Relaxed structures from a DFT study of F on O's site in amorphous In-Ga-Zn oxide (In:Ga:Zn = 2:3:1)

They can include metastable forms and reference structures, such as a clean host or a free molecule. Learned potentials proposed many of the starting structures, and made any amorphous part.

A periodic cell (FGa36In24O101Zn12, charge +1), relaxed in r2SCAN:
174
Lattice="13.0351 0 0 0 13.0351 0 0 0 13.0351" pbc="T T T"
Ga 1.688 1.038 0.018
O 0.687 7.874 0.036
Ga 8.585 4.293 0.086
O 11.279 6.869 0.243
Ga 5.556 3.275 0.302
O 5.609 9.889 0.26
O 3.513 0.862 0.381
Ga 3.762 5.614 0.37
O 6.764 4.636 0.506
Ga 0.014 6.177 0.578
O 8.435 0.046 0.949
O 8.547 10.273 0.95
In 6.819 11.526 1.006
O 12.583 4.349 1.097
Ga 4.326 8.794 1.193
In 0.285 11.092 1.223
F 2.046 5.545 1.284
O 8.002 7.575 1.32
O 11.725 9.662 1.266
Zn 9.698 6.624 1.35
Ga 11.998 1.226 1.459
O 0.761 1.632 1.517
O 9.581 4.73 1.548
In 9.973 11.599 1.813
O 11.802 12.482 1.76
Ga 4.33 1.05 2.031
O 5.432 2.561 2.002
O 4.487 5.479 2.039
In 6.427 6.283 2.007
Zn 7.289 1.274 2.134
O 5.827 12.95 2.103
In 1.132 3.535 2.224
O 2.849 8.779 2.357
O 13.015 6.831 2.518
O 5.604 8.19 2.502
O 11.018 2.168 2.693
In 11.115 4.257 2.841
In 11.651 8.421 2.913
In 8.306 9.081 2.899
O 2.875 2.798 2.984
O 1.217 11.383 3.048
In 1.927 7.158 3.146
Zn 4.432 3.968 3.185
O 9.869 7.385 3.224
O 7.265 10.905 3.186
O 8.137 2.38 3.39
O 10.14 10.121 3.405
O 9.445 12.845 3.541
O 3.745 0.277 3.598
O 7.238 5.493 3.704
O 12.99 4.079 3.827
Ga 9.717 1.577 3.872
In 2.649 10.171 3.989
Zn 5.362 12.12 3.999
Ga 2.671 1.513 4.36
Zn 7.141 3.651 4.449
Zn 5.623 8.773 4.391
O 12.525 9.504 4.401
O 4.6 10.417 4.434
O 2.343 5.665 4.539
Ga 8.178 11.927 4.454
O 0.916 1.008 4.565
Ga 0.542 12.243 4.596
O 10.192 4.803 4.689
In 8.761 6.366 4.712
O 5.233 3.669 4.851
O 7.665 8.565 4.892
Ga 0.653 5.136 5.118
O 2.127 8.33 5.056
Ga 11.004 10.554 5.094
O 6.783 12.88 5.135
O 11.843 12.201 5.173
O 10.308 1.964 5.578
O 5.255 7.345 5.72
O 9.167 10.977 5.744
O 1.822 11.282 5.674
O 12.843 6.576 5.935
O 2.778 2.304 6.015
Zn 0.612 2.159 6.125
Ga 9.844 3.662 6.149
In 0.264 8.697 6.103
O 8.007 3.81 6.223
In 3.292 6.912 6.168
Ga 4.177 3.505 6.278
Ga 7.968 9.69 6.373
Zn 11.127 0.428 6.543
O 0.427 4.061 6.603
O 8.278 6.721 6.727
O 11.569 9.847 6.84
O 6.47 10.656 6.814
O 4.451 12.832 6.791
Ga 6.274 12.557 6.915
Ga 3.105 11.551 6.975
O 3.363 4.966 7.121
Ga 6.406 6.957 7.099
O 12.662 1.172 7.399
O 10.766 4.557 7.531
Ga 12.159 5.796 7.493
O 4.98 2.757 7.743
O 7.096 0.887 7.847
O 3.645 9.976 7.822
In 7.013 3.23 7.937
Ga 9.44 7.431 7.945
O 8.946 9.269 7.941
O 0.985 8.598 8.02
Zn 10.301 10.841 7.969
O 10.01 12.702 7.973
O 6.007 5.472 8.092
O 11.229 7.322 8.066
In 3.727 1.222 8.339
In 1.708 4.202 8.251
O 3.502 7.266 8.257
O 6.345 8.393 8.319
Ga 5.422 10.013 8.35
O 2.475 12.559 8.389
O 9.129 2.488 8.538
Ga 8.723 0.709 8.654
O 1.895 2.244 8.815
O 0.314 5.598 8.931
Ga 4.288 5.661 8.915
Ga 2.605 8.752 9.027
In 12.285 8.964 9.042
Ga 0.315 1.318 9.06
O 5.925 11.639 9.117
In 10.666 3.501 9.349
O 8.825 6.958 9.613
Zn 7.703 8.773 9.652
O 11.307 10.627 9.743
O 7.062 3.762 9.948
O 3.002 4.586 9.855
Ga 2.154 11.871 10.038
O 12.256 2.417 10.05
O 0.583 12.877 10.11
O 1.774 10.096 10.152
O 4.579 9.363 10.441
O 8.175 0.394 10.497
O 4.039 1.701 10.461
In 7.185 5.758 10.465
Ga 7.014 11.915 10.531
O 5.086 6.089 10.553
Ga 0.686 6.463 10.557
O 2.113 7.652 10.621
O 12.232 7.658 10.716
O 7.984 10.352 10.827
Zn 7.274 2.243 11.019
Ga 3.063 3.183 11.047
O 11.03 4.654 10.973
Zn 9.892 10.489 11.075
In 10.369 6.613 11.184
Ga 4.97 7.761 11.245
O 3.513 12.132 11.238
O 6.846 7.837 11.283
In 12.369 11.94 11.36
Ga 4.608 0.567 11.845
O 1.55 2.514 11.934
O 10.055 8.713 11.91
Ga 1.658 9.045 11.887
Ga 4.422 10.612 11.876
In 12.553 3.444 11.957
O 0.615 5.31 11.962
O 8.635 5.777 12.028
O 5.906 12.124 12.027
O 0.004 10.107 12.145
O 10.471 12.025 12.129
O 8.729 2.707 12.254
In 9.571 0.85 12.396
O 5.976 1.79 12.368
O 3.965 3.996 12.588
In 8.004 8.797 12.642
Ga 11.928 8.637 12.696
O 11.49 1.724 12.787
O 0.859 12.487 12.808
O 3.065 9.758 12.877
O 4.314 7.296 12.966

A periodic cell (FGa36In24O101Zn12, charge +1), relaxed in HSE06:
174
Lattice="13.0351 0 0 0 13.0351 0 0 0 13.0351" pbc="T T T"
Ga 1.679 1.039 0.019
Ga 8.588 4.286 0.101
O 11.27 6.869 0.237
Ga 5.552 3.291 0.302
O 5.553 9.94 0.312
O 3.504 0.852 0.374
Ga 3.765 5.625 0.374
O 6.776 4.633 0.519
Ga 0.006 6.175 0.568
O 8.552 10.292 0.935
O 8.452 0.048 0.951
In 6.816 11.521 1.005
O 12.584 4.357 1.099
Ga 4.304 8.792 1.201
In 0.252 11.121 1.236
F 2.058 5.561 1.273
O 8.013 7.595 1.339
O 11.773 9.646 1.261
Zn 9.702 6.621 1.369
Ga 11.982 1.241 1.456
O 0.745 1.641 1.511
O 9.595 4.729 1.551
O 11.748 12.495 1.714
In 9.919 11.645 1.869
Ga 4.351 1.024 2.002
O 5.411 2.551 1.984
O 4.521 5.451 2.016
In 6.434 6.288 2.014
Zn 7.303 1.27 2.145
O 5.848 12.946 2.108
In 1.107 3.54 2.224
O 2.836 8.771 2.373
O 13.021 6.855 2.495
O 5.58 8.162 2.491
O 11.015 2.171 2.711
In 11.107 4.25 2.851
In 11.662 8.429 2.901
In 8.338 9.094 2.902
O 2.835 2.838 3
O 1.191 11.37 3.06
Zn 4.426 3.95 3.175
In 1.899 7.174 3.164
O 9.887 7.403 3.233
O 7.309 10.908 3.172
O 8.133 2.386 3.405
O 10.16 10.137 3.389
O 3.744 0.301 3.573
O 9.422 12.865 3.58
O 7.262 5.509 3.699
O 12.978 4.118 3.813
Ga 9.711 1.594 3.893
In 2.637 10.168 3.991
Zn 5.339 12.139 4.016
Ga 2.668 1.528 4.339
Zn 5.622 8.77 4.367
O 12.513 9.473 4.41
O 4.592 10.415 4.375
Zn 7.145 3.672 4.47
O 2.33 5.692 4.542
Ga 8.163 11.922 4.478
O 0.93 1.004 4.58
Ga 0.553 12.246 4.613
O 10.175 4.811 4.689
In 8.767 6.388 4.706
O 5.232 3.693 4.846
O 7.672 8.569 4.873
Ga 0.661 5.12 5.129
O 2.116 8.335 5.069
Ga 11.013 10.546 5.092
O 11.855 12.188 5.181
O 6.767 12.853 5.161
O 10.311 1.976 5.589
O 5.247 7.366 5.727
O 9.166 10.953 5.732
O 1.851 11.299 5.668
O 12.848 6.555 5.948
O 2.809 2.292 6.001
Ga 9.843 3.671 6.146
In 0.243 8.664 6.101
Zn 0.671 2.13 6.177
In 3.297 6.906 6.155
Ga 4.189 3.507 6.277
O 8.011 3.794 6.251
Ga 7.965 9.677 6.369
Zn 11.132 0.431 6.548
O 0.455 4.045 6.603
O 8.266 6.732 6.713
O 11.555 9.823 6.825
O 6.466 10.634 6.813
O 4.457 12.822 6.818
Ga 3.106 11.553 6.992
Ga 6.275 12.538 6.95
O 3.358 4.964 7.104
Ga 6.395 6.959 7.101
O 12.672 1.146 7.415
O 10.787 4.525 7.532
Ga 12.157 5.782 7.497
O 4.993 2.742 7.729
O 7.11 0.882 7.846
O 3.643 9.982 7.841
Ga 9.416 7.422 7.949
O 8.935 9.254 7.936
In 7.016 3.21 7.95
O 11.205 7.3 8.043
O 0.95 8.62 8.016
Zn 10.302 10.834 7.956
O 9.991 12.693 7.955
O 5.98 5.469 8.063
O 3.473 7.261 8.239
In 3.722 1.235 8.331
In 1.724 4.219 8.251
O 6.338 8.384 8.335
Ga 5.422 10.005 8.358
O 2.484 12.57 8.396
O 9.126 2.477 8.594
Ga 8.726 0.701 8.667
O 1.889 2.251 8.767
O 0.318 5.591 8.926
Ga 4.293 5.681 8.914
Ga 2.571 8.744 9.005
In 12.242 8.926 9.024
Ga 0.328 1.311 9.07
O 5.961 11.63 9.1
In 10.688 3.479 9.341
O 8.82 6.947 9.621
Zn 7.694 8.765 9.67
O 11.312 10.6 9.716
O 3.03 4.575 9.843
O 7.059 3.776 9.944
Ga 2.178 11.871 10.039
O 12.271 2.413 10.053
O 0.609 12.878 10.124
O 1.814 10.1 10.152
O 8.167 0.389 10.498
O 4.015 1.692 10.453
In 7.196 5.755 10.484
O 5.117 6.128 10.531
O 4.632 9.381 10.477
Ga 7.016 11.907 10.54
Ga 0.666 6.461 10.557
O 2.081 7.655 10.593
O 12.203 7.629 10.687
O 7.992 10.349 10.83
Zn 7.285 2.251 11.021
O 11.024 4.637 10.957
Ga 3.075 3.188 11.056
Zn 9.9 10.503 11.061
In 10.372 6.59 11.194
Ga 5.007 7.779 11.268
O 6.878 7.836 11.331
In 12.391 11.914 11.334
O 3.521 12.13 11.251
Ga 4.607 0.569 11.838
O 1.556 2.516 11.935
O 10.076 8.718 11.901
Ga 1.652 9.043 11.867
Ga 4.406 10.61 11.904
In 12.551 3.443 11.951
O 0.593 5.3 11.951
O 8.645 5.76 12.032
O 5.915 12.137 12.028
O 10.49 12.077 12.028
O -0.001 10.097 12.117
O 5.949 1.817 12.346
O 8.71 2.691 12.289
In 9.581 0.853 12.395
O 3.976 4.018 12.573
Ga 11.935 8.633 12.688
In 8.068 8.792 12.65
O 11.466 1.769 12.803
O 0.834 12.491 12.823
O 3.043 9.739 12.873
O 4.314 7.302 12.964
O 0.672 7.853 13.02

A periodic cell (FGa36In24O101Zn12, charge -1), relaxed in r2SCAN:
174
Lattice="13.0351 0 0 0 13.0351 0 0 0 13.0351" pbc="T T T"
Ga 8.618 4.266 0.004
Ga 1.707 0.992 0.077
O 11.19 6.824 0.065
O 4.435 7.33 0.073
Ga 5.549 3.281 0.376
Ga 3.798 5.632 0.435
O 3.523 0.904 0.484
O 6.817 4.597 0.466
Ga 12.928 6.109 0.478
O 5.344 10.015 0.468
O 8.406 10.219 0.917
O 8.426 0.01 0.957
O 12.524 4.295 1.03
In 6.765 11.55 1.035
F 2.052 5.472 1.136
O 11.345 9.632 1.059
O 8.047 7.48 1.199
Zn 9.751 6.588 1.336
Ga 12.017 1.167 1.496
O 9.598 4.692 1.489
Ga 4.648 8.656 1.5
In 0.411 11.12 1.524
O 0.768 1.628 1.556
In 1.386 8.591 1.602
In 10 11.456 1.677
O 11.815 12.422 1.817
O 5.572 2.552 2.044
O 4.611 5.447 2.042
In 6.574 6.13 1.984
Ga 4.359 1.173 2.141
Zn 7.261 1.298 2.1
In 1.162 3.591 2.119
O 12.991 7.007 2.238
O 5.782 12.947 2.162
O 3.196 8.672 2.583
O 11.034 2.146 2.695
O 6.004 8.157 2.673
In 11.113 4.228 2.829
In 11.562 8.487 2.817
In 8.187 9.019 2.856
O 2.888 2.929 3.005
O 9.818 7.371 3.192
O 7.234 10.886 3.191
O 1.455 11.618 3.284
O 8.148 2.337 3.411
O 10.076 10.099 3.383
O 9.492 12.786 3.486
Zn 3.949 4.547 3.583
O 3.809 0.456 3.736
O 0.004 4.21 3.717
O 7.302 5.42 3.723
Ga 9.722 1.512 3.845
Zn 5.329 12.153 4.013
In 2.657 10.114 4.168
O 12.529 9.557 4.28
Ga 2.666 1.67 4.413
Zn 7.045 3.583 4.404
Ga 8.186 11.923 4.394
Zn 5.669 8.825 4.549
O 4.632 10.447 4.542
O 0.913 1.134 4.632
O 2.565 5.561 4.635
O 10.192 4.799 4.662
In 8.764 6.374 4.721
Ga 0.633 12.349 4.772
O 5.169 3.791 4.859
O 7.716 8.587 4.947
Ga 0.799 5.271 4.956
Ga 11.02 10.595 5.008
O 6.809 12.887 5.12
O 11.885 12.234 5.207
O 2.172 8.467 5.343
O 10.329 1.946 5.542
O 5.304 7.315 5.748
O 9.185 11.037 5.733
O 12.848 6.598 5.793
O 1.806 11.337 5.864
In 0.22 8.696 6.026
Zn 0.519 2.288 6.118
O 2.777 2.402 6.098
Ga 9.808 3.634 6.079
In 3.305 6.921 6.106
O 7.974 3.733 6.201
Ga 4.221 3.545 6.345
Ga 8.013 9.738 6.375
O 0.451 4.184 6.502
Zn 11.131 0.443 6.551
O 8.245 6.65 6.725
O 11.51 9.804 6.708
O 4.475 12.872 6.84
O 6.53 10.697 6.895
Ga 6.295 12.582 6.885
Ga 3.139 11.595 7.067
O 3.439 4.989 7.238
Ga 6.402 6.975 7.163
Ga 12.197 5.72 7.321
O 12.649 1.243 7.423
O 10.785 4.481 7.447
O 5.04 2.75 7.77
O 3.679 10.001 7.845
Zn 10.312 10.854 7.843
O 7.117 0.864 7.869
O 11.229 7.25 7.909
Ga 9.445 7.392 7.88
O 8.96 9.232 7.918
In 7.076 3.16 7.962
O 0.876 8.591 7.993
O 10.017 12.718 7.962
In 1.734 4.164 8.196
O 3.523 7.305 8.221
O 6.035 5.55 8.255
In 3.779 1.256 8.41
O 6.323 8.425 8.362
Ga 5.436 10.054 8.403
O 2.529 12.619 8.487
O 9.133 2.45 8.591
Ga 8.729 0.669 8.703
O 0.257 5.48 8.848
O 1.905 2.236 8.853
Ga 2.529 8.74 8.879
Ga 4.228 5.715 8.973
In 12.179 8.912 9.011
Ga 0.357 1.255 9.075
O 5.835 11.682 9.188
In 10.766 3.43 9.251
O 8.793 6.911 9.528
Zn 7.739 8.753 9.635
O 11.233 10.631 9.581
O 2.95 4.575 9.889
O 6.996 3.703 9.958
O 1.86 10.129 10.027
O 12.258 2.305 10.072
Ga 2.184 11.902 10.108
O 0.567 12.83 10.172
In 7.096 5.733 10.369
O 8.162 0.349 10.524
O 4.013 1.674 10.543
Ga 0.618 6.37 10.451
O 1.981 7.625 10.453
O 4.992 6.121 10.641
O 12.135 7.497 10.569
O 4.593 9.404 10.616
Ga 6.943 11.89 10.593
O 7.958 10.349 10.8
O 10.976 4.515 10.947
Zn 9.873 10.528 10.911
Zn 7.26 2.215 11.05
Ga 3.055 3.192 11.107
In 10.32 6.485 11.054
Ga 5 7.795 11.341
O 6.866 7.817 11.266
O 3.443 12.128 11.426
In 12.38 11.942 11.514
Ga 1.489 9.061 11.593
O 10.004 8.675 11.654
O 12.825 9.929 11.719
In 12.523 3.354 11.946
O 0.532 5.247 11.883
O 8.588 5.697 11.896
Ga 4.617 0.556 11.952
O 1.55 2.479 11.995
Ga 4.171 10.523 12.068
O 5.911 12.144 12.108
O 8.752 2.651 12.241
O 10.432 11.949 12.15
In 9.552 0.793 12.404
O 5.972 1.803 12.408
O 3.988 4.014 12.618
Ga 11.745 8.636 12.551
In 8.121 8.733 12.567
O 11.51 1.595 12.796
O 0.613 7.796 12.848
O 2.715 9.633 12.831
O 0.86 12.424 12.917

A periodic cell (FGa36In24O101Zn12, charge -1), relaxed in HSE06:
174
Lattice="13.0351 0 0 0 13.0351 0 0 0 13.0351" pbc="T T T"
Ga 8.609 4.267 0.02
Ga 1.72 1.029 0.099
O 11.159 6.818 0.052
O 4.438 7.338 0.095
Ga 5.557 3.294 0.379
O 3.535 0.912 0.479
O 6.821 4.608 0.501
Ga 3.802 5.645 0.466
Ga 12.894 6.123 0.473
O 5.265 10.07 0.509
O 8.382 10.224 0.905
O 12.517 4.307 1.034
O 11.251 9.603 1.037
In 6.758 11.549 1.016
O 8.455 13.029 0.953
F 2.054 5.48 1.129
O 8.042 7.495 1.209
Zn 9.741 6.591 1.35
Ga 12.012 1.18 1.49
O 9.608 4.695 1.49
In 1.357 8.634 1.546
Ga 4.62 8.672 1.52
O 0.757 1.657 1.562
In 0.427 11.157 1.573
In 9.98 11.456 1.688
O 11.795 12.426 1.76
O 5.581 2.538 2.027
In 6.568 6.146 1.998
Ga 4.396 1.149 2.118
Zn 7.285 1.292 2.106
In 1.139 3.616 2.13
O 4.618 5.455 2.063
O 12.987 7.048 2.199
O 5.811 12.941 2.159
O 3.141 8.694 2.562
O 11.034 2.147 2.699
O 5.984 8.159 2.662
In 11.103 4.22 2.834
In 11.558 8.504 2.788
In 8.19 9.027 2.85
O 2.856 2.976 3.018
O 9.825 7.388 3.198
O 7.251 10.884 3.179
O 1.47 11.621 3.318
O 8.155 2.336 3.422
O 10.076 10.109 3.374
O 9.487 12.79 3.49
Zn 3.941 4.563 3.607
O 3.818 0.476 3.707
O 13.024 4.26 3.706
O 7.32 5.435 3.718
Ga 9.725 1.511 3.852
Zn 5.323 12.148 4.006
In 2.648 10.101 4.184
O 12.538 9.537 4.254
Ga 2.676 1.686 4.386
Zn 7.056 3.6 4.415
Ga 8.185 11.918 4.391
Zn 5.671 8.819 4.541
O 4.622 10.435 4.498
O 0.941 1.13 4.657
O 10.181 4.796 4.659
O 2.562 5.573 4.671
In 8.776 6.383 4.712
Ga 0.656 12.354 4.806
O 5.177 3.812 4.874
O 7.714 8.586 4.924
Ga 0.806 5.246 4.986
Ga 11.032 10.587 4.984
O 6.802 12.872 5.116
O 11.904 12.218 5.207
O 2.167 8.47 5.364
O 10.33 1.942 5.542
O 9.18 11.026 5.715
O 12.86 6.576 5.816
O 5.289 7.333 5.768
O 1.83 11.346 5.879
In 0.203 8.669 6.004
O 2.812 2.397 6.076
Ga 9.817 3.628 6.075
In 3.301 6.926 6.122
Zn 0.618 2.248 6.199
O 7.988 3.712 6.219
Ga 4.236 3.548 6.358
Ga 8.013 9.732 6.353
Zn 11.147 0.441 6.55
O 0.479 4.164 6.52
O 11.484 9.755 6.646
O 8.235 6.655 6.703
O 6.524 10.689 6.863
Ga 6.299 12.576 6.88
O 4.483 12.865 6.877
Ga 3.137 11.602 7.099
Ga 6.399 6.983 7.166
O 3.45 4.981 7.258
Ga 12.195 5.701 7.33
O 12.675 1.194 7.44
O 10.805 4.446 7.447
O 5.063 2.726 7.762
Zn 10.312 10.826 7.796
O 7.15 0.839 7.858
O 11.205 7.222 7.892
Ga 9.425 7.384 7.873
O 8.939 9.211 7.891
O 3.681 10.007 7.863
O 10.019 12.693 7.936
In 7.103 3.093 7.956
O 0.854 8.629 7.975
In 1.747 4.188 8.221
O 3.49 7.301 8.226
O 6.025 5.58 8.269
In 3.775 1.27 8.415
O 6.321 8.432 8.366
Ga 5.448 10.058 8.369
O 2.537 12.631 8.513
O 9.16 2.417 8.611
Ga 8.755 0.64 8.707
O 1.898 2.238 8.792
O 0.258 5.479 8.851
Ga 2.502 8.745 8.87
Ga 4.231 5.732 8.985
In 12.153 8.862 8.988
Ga 0.37 1.245 9.093
O 5.878 11.652 9.184
In 10.777 3.414 9.251
O 8.785 6.899 9.522
O 11.206 10.559 9.51
Zn 7.737 8.751 9.643
O 7.035 3.698 9.923
O 2.971 4.565 9.9
O 1.878 10.137 10.032
O 12.289 2.329 10.069
Ga 2.194 11.906 10.126
O 0.581 12.837 10.213
In 7.096 5.723 10.342
O 1.923 7.634 10.43
O 8.176 0.344 10.517
O 3.979 1.665 10.547
Ga 0.582 6.37 10.458
O 12.097 7.475 10.549
O 5.01 6.127 10.649
Ga 6.961 11.878 10.599
O 4.587 9.384 10.671
O 7.981 10.347 10.802
O 10.972 4.505 10.933
Zn 9.903 10.528 10.883
Zn 7.282 2.223 11.047
Ga 3.077 3.205 11.138
In 10.3 6.466 11.057
O 6.888 7.816 11.288
Ga 5.031 7.787 11.372
O 3.461 12.112 11.44
O 9.997 8.662 11.629
Ga 1.438 9.065 11.565
In 12.42 11.975 11.592
O 12.785 9.946 11.692
Ga 4.628 0.554 11.945
In 12.521 3.366 11.946
O 0.506 5.255 11.889
O 8.574 5.662 11.874
O 1.559 2.502 12.007
Ga 4.11 10.488 12.09
O 10.453 11.986 12.075
O 5.956 12.187 12.11
O 8.734 2.635 12.292
In 9.557 0.791 12.403
O 5.949 1.846 12.369
Ga 11.718 8.641 12.542
O 4.001 4.038 12.632
In 8.153 8.732 12.568
O 11.509 1.611 12.793
O 0.555 7.813 12.819
O 2.649 9.607 12.825
O 0.892 12.451 12.963

A periodic cell (Ga36In24O102Zn12), relaxed in r2SCAN:
174
Lattice="13.0351 0 0 0 13.0351 0 0 0 13.0351" pbc="T T T"
Ga 1.728 1.029 0.007
Ga 8.585 4.303 0.049
O 4.262 7.342 0.102
O 0.685 7.804 0.116
Ga 5.493 3.33 0.303
O 11.357 6.761 0.294
O 3.533 0.867 0.43
Ga 0.17 6.017 0.424
O 6.773 4.633 0.507
Ga 3.583 5.633 0.516
O 5.222 10.094 0.498
O 8.49 10.235 0.938
O 8.437 0.021 0.987
O 12.553 4.293 1.043
In 6.778 11.551 1.028
In 0.549 10.965 1.134
O 8.074 7.499 1.316
Ga 12.088 1.113 1.429
O 1.913 5.562 1.37
Zn 9.795 6.587 1.428
O 11.89 9.576 1.371
O 0.813 1.659 1.498
O 9.546 4.698 1.55
Ga 4.503 8.699 1.468
O 11.927 12.361 1.724
In 10.053 11.537 1.759
O 5.421 2.613 2.014
In 6.512 6.194 2.021
Ga 4.29 1.116 2.119
Zn 7.273 1.294 2.147
O 4.514 5.533 2.116
O 5.8 13.001 2.147
In 1.194 3.598 2.191
O 2.969 8.728 2.463
O 11.049 2.091 2.6
O 5.861 8.177 2.624
In 11.128 4.179 2.761
In 8.276 9.061 2.888
In 2.014 7.035 3.016
O 1.329 11.432 3.032
O 2.885 2.822 3.078
O 12.99 6.697 3.103
In 11.72 8.39 3.059
Zn 4.432 3.997 3.234
O 7.247 10.903 3.175
O 9.878 7.412 3.258
O 8.202 2.344 3.409
O 10.133 10.111 3.391
O 9.52 12.808 3.519
O 3.741 0.371 3.716
O 7.314 5.478 3.746
Ga 9.798 1.534 3.829
O 12.96 3.926 3.853
Zn 5.32 12.153 3.999
In 2.636 10.149 4.058
Zn 7.213 3.633 4.449
O 12.602 9.665 4.388
O 4.61 10.424 4.436
Ga 8.18 11.95 4.387
Ga 2.652 1.604 4.522
Zn 5.672 8.816 4.514
O 0.892 1.086 4.595
O 10.242 4.818 4.643
O 2.271 5.7 4.598
Ga 0.579 12.296 4.552
In 8.808 6.394 4.758
O 5.321 3.707 4.86
Ga 0.416 5.426 4.856
O 7.71 8.589 4.929
O 2.118 8.369 5.12
Ga 11.014 10.627 5.051
O 6.799 12.937 5.068
O 11.88 12.265 5.17
O 10.553 2.037 5.476
Zn 12.986 2.453 5.68
O 9.174 11.064 5.715
O 1.836 11.359 5.693
O 5.251 7.368 5.781
O 12.644 6.733 5.907
Ga 9.902 3.68 6.093
In 0.245 8.772 6.111
O 2.909 2.355 6.173
O 8.075 3.74 6.231
In 3.251 6.929 6.173
Ga 4.317 3.548 6.316
O 0.312 4.268 6.441
Ga 8.037 9.749 6.356
Zn 11.169 0.402 6.592
O 6.503 10.709 6.744
O 8.275 6.723 6.772
O 11.499 9.841 6.761
Ga 6.313 12.616 6.835
O 4.489 12.846 6.825
Ga 3.103 11.606 7.003
O 3.461 5.002 7.128
Ga 6.401 6.997 7.16
O 12.596 1.439 7.32
Ga 12.166 5.786 7.434
O 10.736 4.565 7.52
O 7.168 0.846 7.839
O 5.099 2.778 7.785
O 8.929 9.297 7.943
O 3.656 10.032 7.855
In 7.13 3.164 7.98
In 1.721 4.117 8.002
Ga 9.438 7.465 7.984
O 0.973 8.622 8.033
Zn 10.342 10.807 7.979
O 10.067 12.68 8.002
O 6.035 5.568 8.239
O 11.215 7.287 8.164
Ga 5.461 10.093 8.227
In 3.721 1.302 8.312
O 3.478 7.31 8.275
O 6.3 8.455 8.362
O 2.498 12.619 8.416
O 9.16 2.414 8.58
Ga 8.756 0.636 8.719
O 0.358 5.523 8.825
O 1.887 2.275 8.879
Ga 0.306 1.331 8.969
Ga 4.239 5.713 8.962
Ga 2.603 8.792 9.061
In 12.32 8.902 9.148
O 5.979 11.576 9.169
In 10.709 3.473 9.306
O 8.78 7.043 9.655
Zn 7.646 8.808 9.694
O 11.282 10.57 9.735
O 2.939 4.586 9.768
O 12.219 2.325 10.049
O 7.144 3.774 9.967
Ga 2.113 11.912 10.048
O 0.478 12.828 9.984
O 1.703 10.134 10.127
In 7.116 5.797 10.423
Ga 0.723 6.345 10.44
O 8.179 0.352 10.537
O 4.044 1.729 10.475
O 5.011 6.121 10.634
O 2.03 7.656 10.617
Ga 6.99 11.861 10.627
O 12.267 7.514 10.727
O 4.299 9.342 10.754
O 8.013 10.317 10.898
Ga 3.025 3.222 11.008
O 11.024 4.584 10.975
Zn 7.29 2.254 11.055
Zn 9.926 10.429 11.103
In 10.395 6.55 11.174
O 3.465 12.179 11.284
Ga 4.9 7.764 11.402
O 6.772 7.878 11.361
In 12.342 11.959 11.376
O 0.671 5.181 11.836
Ga 1.504 9.017 11.847
Ga 4.628 0.592 11.872
O 1.555 2.478 11.907
In 12.546 3.336 11.931
O 8.616 5.781 11.983
O 10.125 8.646 11.954
O 12.874 10.021 12.059
Ga 4.03 10.609 12.124
O 5.929 12.182 12.103
O 10.45 11.962 12.191
O 8.753 2.686 12.284
In 9.557 0.812 12.427
O 5.966 1.852 12.383
O 3.915 4.064 12.609
In 8.126 8.683 12.638
O 0.851 12.504 12.743
O 11.519 1.603 12.761
Ga 11.925 8.548 12.823
O 2.481 10.04 13.034
